Crystal record: Na2PbSiSe4 (I-42m)

This crystal was modelled from Ag2CdSiSe4 (I-42m; itself a constructed crystal) by replacing Ag by Na, then replacing Cd by Pb.

VASP relaxed the cell in HSE06, with PBE PAW potentials (Na_pv, Si, Se, Pb_d), a 450 eV cutoff, Gaussian smearing of 0.02 eV, 25% exact exchange screened at 0.2 1/Å, and energies, forces and stresses corrected to twice the k-points along each axis by r2SCAN's change. A copy was also relaxed with r2SCAN (VASP) and the machine-learned potential PET-MAD-S 1.6.

Computing times, on virtual CPUs of a shared Intel Xeon server
Method | k-points | One run
HSE06 (VASP) | 3×3×3 | 5.6 min on 4 CPUs
r2SCAN (VASP) | 6×6×6 | 4.4 min on 4 CPUs
MGGAC (VASP) | 6×6×6 | 4.5 min on 1 CPU
LAK (VASP) | 6×6×6 | 3.9 min on 2 CPUs
DD-r2SCANH (VASP) | 3×3×3 | 4.4 min on 4 CPUs
PET-MAD-S 1.6 | n/a | under 1 s on 1 CPU
One run is the wall time to compute the 8-atom cell from scratch, at fixed geometry with those k-points, plus any analysis of its bands, orbitals and charges, which differs between methods. One run of DD-r2SCANH (VASP) leaves out the run for its permittivity. Semilocal runs correct the energies, forces and stresses of HSE06 (VASP) for a coarse k-mesh, and a single run's time leaves them out.

A machine-learned potential finds that this structure, once disturbed, distorts and gains at least 15 meV per atom. Spin-orbit coupling is left out of the properties listed below, though the crystal holds Pb. Optical values are for the mean permittivity over polarisations, from direct transitions, broadened by 0.1 eV or more, and lack excitons, local fields and phonons. They have a k-mesh of their own (10×10×10), which can leave them a few per cent off. For HSE06 they come from its own bands, often on a coarser mesh. The onset of absorption is not the band gap. In tests on known crystals, it was typically 23% too low in PBEsol and 8% too low in r2SCAN, but 9% too high with the hybrid HSE06. The HSE06 k-mesh is coarse, which can put its gap about 0.05 eV off.

Property | Method and value
Band gap (eV) | HSE06 gives 1.27, r2SCAN gives 0.90
Formation energy (eV/atom) | HSE06 gives −0.785, r2SCAN gives −0.827, PET-MAD-S 1.6 gives −0.828
Volume per atom (Å³) | HSE06 gives 31.08, r2SCAN gives 30.76, PET-MAD-S 1.6 gives 30.93
Onset of strong absorption (10 per μm), in eV | HSE06 gives 2.36, r2SCAN gives 1.97

In HSE06 the gap is indirect; the conduction edge is mainly Pb p. The hybrid DD-r2SCANH in the program VASP disagrees on the band gap, giving 1.62 eV. WC in the program GPAW disagrees on the band gap, giving 0.57 eV.

At 0 K, PBEsol in the program VASP finds it unstable against strain.

Tetragonal, I-42m (No. 121), with a = 6.274 Å, c = 12.632 Å
Si 2b (0, 0, 1/2)
Se 8i (0.298, 0.298, 0.1111)
Na 4d (0, 1/2, 1/4)
Pb 2a (0, 0, 0)